Relaxed surfaces of Cr3Mn2 (I4/mmm)

Miller indices refer to the conventional cell with roughly a = 3.0 Å, c = 15.4 Å. A slab's termination, or an adsorbate's site, needn't be the most stable one. Unless it was free, the lattice is the bulk crystal's, which may come from another functional.

A (001) slab (6 Cr and 4 Mn atoms, net moment 9.5 μB), relaxed in r2SCAN+rVV10:
10
Lattice="2.9431 0 0 0 2.9431 0 0 0 27.6099" pbc="T T F"
Mn 0 0 7.008
Cr 1.472 1.472 8.546
Cr 0 0 10.053
Cr 1.472 1.472 11.543
Mn 0 0 12.984
Mn 1.472 1.472 14.626
Cr 0 0 16.067
Cr 1.472 1.472 17.557
Cr 0 0 19.064
Mn 1.472 1.472 20.602

A (105) slab (15 Cr and 10 Mn atoms, net moment 18.1 μB), relaxed in r2SCAN+rVV10:
25
Lattice="2.9431 0 0 -1.4716 10.4978 0 0 0 22.7808" pbc="T T F"
Cr 1.472 0.074 7.134
Mn 0 2.09 7.136
Mn 1.472 4.349 7.231
Cr 0 6.395 7.211
Cr 1.472 8.483 7.18
Mn 0 0.063 9.225
Mn 1.472 2.26 9.316
Cr 0 4.298 9.301
Cr 1.472 6.386 9.287
Cr 0 8.498 9.272
Mn 1.472 8.458 11.328
Cr 0 2.219 11.398
Cr 1.472 4.309 11.39
Cr 0 6.4 11.383
Mn 1.472 0.161 11.453
Cr 0 0.121 13.509
Cr 1.472 2.233 13.493
Cr 0 4.321 13.48
Mn 1.472 6.359 13.465
Mn 0 8.556 13.556
Mn 1.472 4.27 15.55
Cr 1.472 0.136 15.601
Cr 0 2.224 15.57
Mn 0 6.529 15.645
Cr 1.472 8.545 15.647

A (110) slab (15 Cr and 10 Mn atoms, net moment 18.6 μB), relaxed in r2SCAN+rVV10:
25
Lattice="4.1622 0 0 -2.0811 7.4878 0 0 0 22.6044" pbc="T T F"
Cr 0 0 7.098
Cr 2.081 1.517 7.127
Mn 0 2.904 7.096
Mn 2.081 4.583 7.096
Cr 0 5.971 7.127
Cr 2.081 0 9.213
Cr 0 1.482 9.215
Mn 2.081 2.914 9.197
Mn 0 4.574 9.197
Cr 2.081 6.006 9.215
Cr 0 0 11.302
Cr 2.081 1.486 11.302
Mn 0 2.931 11.302
Mn 2.081 4.557 11.302
Cr 0 6.002 11.302
Cr 2.081 0 13.391
Cr 0 1.482 13.389
Mn 2.081 2.914 13.407
Mn 0 4.574 13.407
Cr 2.081 6.006 13.389
Cr 0 0 15.506
Cr 2.081 1.517 15.478
Mn 0 2.904 15.508
Mn 2.081 4.583 15.508
Cr 0 5.971 15.478

A (103) slab (15 Cr and 10 Mn atoms, net moment 18.6 μB), relaxed in r2SCAN+rVV10 with the first 9 atoms held:
25
Lattice="2.9431 0 0 -1.4716 8.6924 0 0 0 26.4435" pbc="T T F"
Mn 0 1.022 11.159
Cr 0 7.73 11.698
Cr 1.472 5.703 12.211
Cr 0 3.675 12.724
Mn 1.472 1.692 13.262
Mn 1.472 8.219 13.694
Cr 0 6.236 14.233
Cr 1.472 4.208 14.746
Cr 0 2.181 15.259
Cr 0 0.054 7.119
Cr 0 6.728 7.623
Mn 1.472 4.728 8.152
Mn 0 2.485 8.628
Cr 1.472 0.542 9.157
Cr 1.472 7.204 9.655
Cr 0 5.174 10.179
Mn 1.472 3.189 10.703
Mn 1.472 0.178 15.824
Mn 1.472 6.703 16.262
Cr 0 4.716 16.787
Cr 1.472 2.685 17.295
Cr 0 0.651 17.812
Mn 0 7.398 18.344
Mn 1.472 5.137 18.829
Cr 0 3.103 19.348

A (101) slab (12 Cr and 8 Mn atoms, net moment 16.4 μB), relaxed in r2SCAN+rVV10 with the first 8 atoms held:
20
Lattice="2.9431 0 0 -1.4716 7.6311 0 0 0 25.2374" pbc="T T F"
Cr 1.472 0.607 10.601
Mn 1.472 3.63 11.195
Cr 1.472 6.496 11.758
Mn 0 1.731 12.322
Cr 0 4.754 12.916
Cr 1.472 0.039 13.489
Mn 1.472 3.062 14.083
Cr 1.472 5.928 14.646
Cr 0 6.028 7.06
Cr 1.472 1.353 7.667
Mn 1.472 4.165 8.144
Cr 1.472 7.105 8.824
Mn 0 2.284 9.478
Cr 0 5.301 9.967
Mn 0 1.172 15.255
Cr 0 4.189 15.81
Cr 0 7.084 16.411
Mn 1.472 2.529 17.018
Cr 1.472 5.33 17.545
Mn 0 0.47 18.178

A (107) slab (18 Cr and 12 Mn atoms, net moment 22.3 μB), relaxed in r2SCAN+rVV10 with the first 12 atoms held:
30
Lattice="2.9431 0 0 -1.4716 12.7349 0 0 0 24.3674" pbc="T T F"
Mn 0 9.468 10.305
Cr 1.472 11.503 10.601
Cr 1.472 0.832 10.938
Cr 0 2.896 11.274
Mn 1.472 4.93 11.57
Mn 0 7.088 12.036
Cr 1.472 9.122 12.331
Cr 0 11.186 12.668
Cr 0 0.515 13.005
Mn 1.472 2.549 13.3
Mn 0 4.707 13.766
Cr 1.472 6.741 14.062
Cr 0 3.444 7.18
Cr 1.472 5.547 7.468
Cr 0 7.647 7.745
Mn 1.472 9.642 8.115
Mn 0 11.857 8.57
Cr 0 1.135 8.872
Cr 1.472 3.189 9.227
Cr 0 5.268 9.53
Mn 1.472 7.318 9.813
Cr 0 8.825 14.416
Cr 1.472 10.884 14.732
Mn 1.472 0.171 15.04
Mn 0 2.33 15.494
Cr 1.472 4.319 15.841
Cr 0 6.414 16.131
Cr 1.472 8.511 16.462
Mn 0 10.607 16.814
Mn 0 0.252 17.217

A (215) slab (27 Cr and 18 Mn atoms, net moment 34.6 μB), relaxed in r2SCAN+rVV10:
45
Lattice="6.581 0 0 -3.2905 8.1789 0 0 0 23.9795" pbc="T T F"
Cr 3.855 0.437 7.138
Mn 1.195 3.619 7.132
Mn 3.118 5.443 7.097
Cr -0.749 2.07 7.178
Cr -1.357 6.827 7.161
Cr 1.279 1.016 8.321
Cr 3.226 2.68 8.319
Cr 2.612 7.576 8.344
Mn -1.368 4.26 8.36
Mn 0.688 6.032 8.357
Mn -1.999 6.559 9.529
Cr -0.008 8.136 9.548
Cr 5.249 1.585 9.555
Cr 0.633 3.206 9.566
Mn 2.623 4.769 9.595
Mn 1.973 7.087 10.745
Cr 0.657 0.493 10.766
Cr 2.628 2.117 10.771
Cr 4.606 3.741 10.783
Mn 0.005 5.313 10.823
Cr 4.605 1.026 11.979
Cr 0 2.648 11.99
Cr 1.976 4.269 12.001
Mn 3.947 5.849 12.024
Mn -0.657 7.625 11.955
Cr 1.975 1.554 13.197
Cr 3.953 3.178 13.208
Cr -0.657 4.802 13.214
Mn 1.317 6.388 13.234
Mn 3.286 8.161 13.157
Mn 3.958 0.527 14.384
Cr -0.633 2.09 14.413
Cr 1.332 3.71 14.425
Cr 3.299 5.338 14.431
Mn -1.292 6.915 14.45
Mn 1.368 1.035 15.619
Cr 0.679 5.898 15.635
Mn 2.602 7.442 15.622
Cr 3.355 2.616 15.661
Cr -1.279 4.279 15.659
Mn 5.386 1.676 16.847
Cr 0.749 3.225 16.801
Cr 2.726 4.858 16.842
Cr -1.934 6.647 16.818
Mn 0.172 8.031 16.883

A (1 1 10) slab (27 Cr and 18 Mn atoms, net moment 33.1 μB), relaxed in r2SCAN+rVV10:
45
Lattice="4.1622 0 0 0 12.8196 0 0 0 24.1247" pbc="T T F"
Mn 0 1.535 7.111
Mn 0 4.271 7.196
Cr 0 6.815 7.241
Cr 0 9.348 7.183
Cr 0 11.907 7.161
Mn 2.081 12.813 8.307
Cr 2.081 5.15 8.403
Cr 2.081 7.725 8.405
Cr 2.081 10.268 8.401
Mn 2.081 2.608 8.517
Cr 0 3.501 9.63
Cr 0 6.052 9.611
Cr 0 8.617 9.611
Mn 0 11.149 9.552
Mn 0 0.958 9.671
Cr 2.081 4.373 10.839
Cr 2.081 6.928 10.825
Mn 2.081 9.468 10.785
Cr 2.081 1.818 10.874
Mn 2.081 12.122 10.889
Cr 0 5.237 12.04
Mn 0 7.764 11.999
Cr 0 0.132 12.085
Cr 0 2.684 12.062
Mn 0 10.425 12.126
Mn 2.081 6.066 13.236
Cr 2.081 0.996 13.286
Cr 2.081 3.551 13.251
Mn 2.081 8.72 13.34
Cr 2.081 11.26 13.3
Cr 0 1.868 14.495
Mn 0 4.411 14.454
Cr 0 9.571 14.513
Cr 0 12.136 14.513
Mn 0 7.039 14.573
Mn 2.081 2.761 15.608
Cr 2.081 0.219 15.722
Cr 2.081 7.921 15.724
Cr 2.081 10.463 15.72
Mn 2.081 5.375 15.818
Mn 0 1.098 16.929
Cr 0 8.84 16.942
Cr 0 11.373 16.884
Mn 0 3.834 17.014
Cr 0 6.281 16.964

A (100) slab (21 Cr and 14 Mn atoms, net moment 28.5 μB), relaxed in r2SCAN+rVV10:
35
Lattice="2.9431 0 0 0 14.9757 0 0 0 23.1094" pbc="T T F"
Mn 0 2.974 6.984
Cr 0 5.921 7.033
Cr 0 9.055 7.033
Mn 0 12.002 6.984
Cr 0 0 7.053
Cr 1.472 1.507 8.528
Cr 1.472 7.488 8.533
Cr 1.472 13.469 8.528
Mn 1.472 4.599 8.628
Mn 1.472 10.377 8.628
Cr 0 0 10.052
Mn 0 2.908 10.068
Cr 0 6.008 10.074
Cr 0 8.968 10.074
Mn 0 12.067 10.068
Cr 1.472 1.476 11.555
Mn 1.472 4.556 11.555
Cr 1.472 7.488 11.555
Mn 1.472 10.419 11.555
Cr 1.472 13.5 11.555
Mn 0 2.908 13.041
Cr 0 6.008 13.036
Cr 0 8.968 13.036
Mn 0 12.067 13.041
Cr 0 0 13.058
Mn 1.472 4.599 14.481
Mn 1.472 10.377 14.481
Cr 1.472 1.507 14.581
Cr 1.472 7.488 14.576
Cr 1.472 13.469 14.581
Cr 0 0 16.057
Mn 0 2.974 16.125
Cr 0 5.921 16.076
Cr 0 9.055 16.076
Mn 0 12.002 16.125

A (112) slab (18 Cr and 12 Mn atoms, net moment 23.2 μB), relaxed in r2SCAN+rVV10 with the first 12 atoms held:
30
Lattice="4.1622 0 0 0 7.7717 0 0 0 25.9263" pbc="T T F"
Mn 2.081 3.285 10.766
Cr 0 4.668 11.15
Cr 2.081 6.1 11.548
Cr 0 7.532 11.946
Mn 2.081 1.143 12.33
Mn 0 2.728 12.771
Cr 2.081 4.111 13.155
Cr 0 5.543 13.553
Cr 2.081 6.974 13.951
Mn 0 0.585 14.335
Mn 2.081 2.171 14.776
Cr 0 3.554 15.16
Cr 0 5.694 7.134
Cr 2.081 7.262 7.534
Cr 0 0.958 7.923
Mn 2.081 2.33 8.247
Mn 0 3.845 8.836
Cr 2.081 5.208 9.114
Cr 0 6.656 9.511
Cr 2.081 0.327 9.925
Mn 0 1.684 10.306
Cr 2.081 4.978 15.568
Cr 0 6.393 15.979
Mn 2.081 7.735 16.509
Mn 0 1.646 17.013
Cr 2.081 2.978 17.109
Cr 0 4.37 17.636
Cr 2.081 5.803 18.038
Mn 0 7.162 18.408
Mn 2.081 1.205 18.839

A (102) slab (24 Cr and 16 Mn atoms, net moment 31.6 μB), relaxed in r2SCAN+rVV10:
40
Lattice="2.9431 0 0 0 16.0909 0 0 0 24.9541" pbc="T T F"
Cr 0 5.851 7.059
Mn 1.472 10.626 7.15
Cr 0 14.963 7.661
Mn 1.472 3.858 7.866
Cr 0 8.66 8.169
Cr 1.472 13.032 8.485
Mn 0 1.614 8.671
Cr 1.472 6.553 8.988
Mn 0 11.225 9.416
Cr 1.472 15.836 9.567
Cr 0 4.564 9.81
Mn 1.472 9.145 10.177
Cr 0 13.927 10.428
Mn 1.472 2.649 10.628
Cr 0 7.283 10.939
Cr 1.472 12.022 11.292
Mn 0 0.58 11.465
Cr 1.472 5.348 11.753
Mn 0 10.146 12.109
Cr 1.472 14.799 12.368
Cr 0 3.416 12.586
Mn 1.472 8.069 12.846
Cr 0 12.867 13.201
Mn 1.472 1.544 13.489
Cr 0 6.193 13.662
Cr 1.472 10.932 14.015
Mn 0 15.566 14.326
Cr 1.472 4.288 14.526
Mn 0 9.07 14.777
Cr 1.472 13.651 15.144
Cr 0 2.379 15.387
Mn 1.472 6.99 15.538
Cr 0 11.662 15.966
Mn 1.472 0.51 16.283
Cr 0 5.183 16.469
Cr 1.472 9.555 16.785
Mn 0 14.357 17.088
Cr 1.472 3.252 17.293
Mn 0 7.589 17.805
Cr 1.472 12.364 17.896

A (118) slab (24 Cr and 16 Mn atoms, net moment 28.5 μB), relaxed in r2SCAN+rVV10:
40
Lattice="4.1622 0 0 2.0811 11.1966 0 0 0 25.2459" pbc="T T F"
Mn 4.162 2.042 7.173
Cr 2.081 10.652 7.415
Cr 2.081 7.997 7.723
Cr 2.081 5.377 7.997
Mn 2.081 0.406 8.446
Mn 2.081 2.976 8.546
Cr 4.162 9.056 8.831
Cr 4.162 6.5 9.115
Cr 4.162 3.989 9.433
Mn 4.162 1.476 9.742
Mn 2.081 10.049 9.868
Cr 2.081 7.525 10.213
Cr 2.081 5.005 10.535
Cr 2.081 2.467 10.874
Mn 4.162 11.156 11.106
Mn 4.162 8.507 11.303
Cr 4.162 6 11.633
Cr 4.162 3.465 11.927
Cr 4.162 0.916 12.215
Mn 2.081 9.612 12.531
Mn 2.081 6.958 12.715
Cr 2.081 4.458 13.03
Cr 2.081 1.908 13.319
Cr 4.162 10.57 13.613
Mn 4.162 8.063 13.943
Mn 4.162 5.414 14.14
Cr 4.162 2.906 14.372
Cr 4.162 0.369 14.711
Cr 2.081 9.045 15.033
Mn 2.081 6.521 15.378
Mn 2.081 3.897 15.503
Cr 2.081 1.384 15.813
Cr 4.162 10.07 16.131
Cr 4.162 7.514 16.415
Mn 4.162 2.398 16.7
Mn 4.162 4.968 16.8
Cr 2.081 11.193 17.249
Cr 2.081 8.573 17.523
Cr 2.081 5.918 17.831
Mn 2.081 3.332 18.073
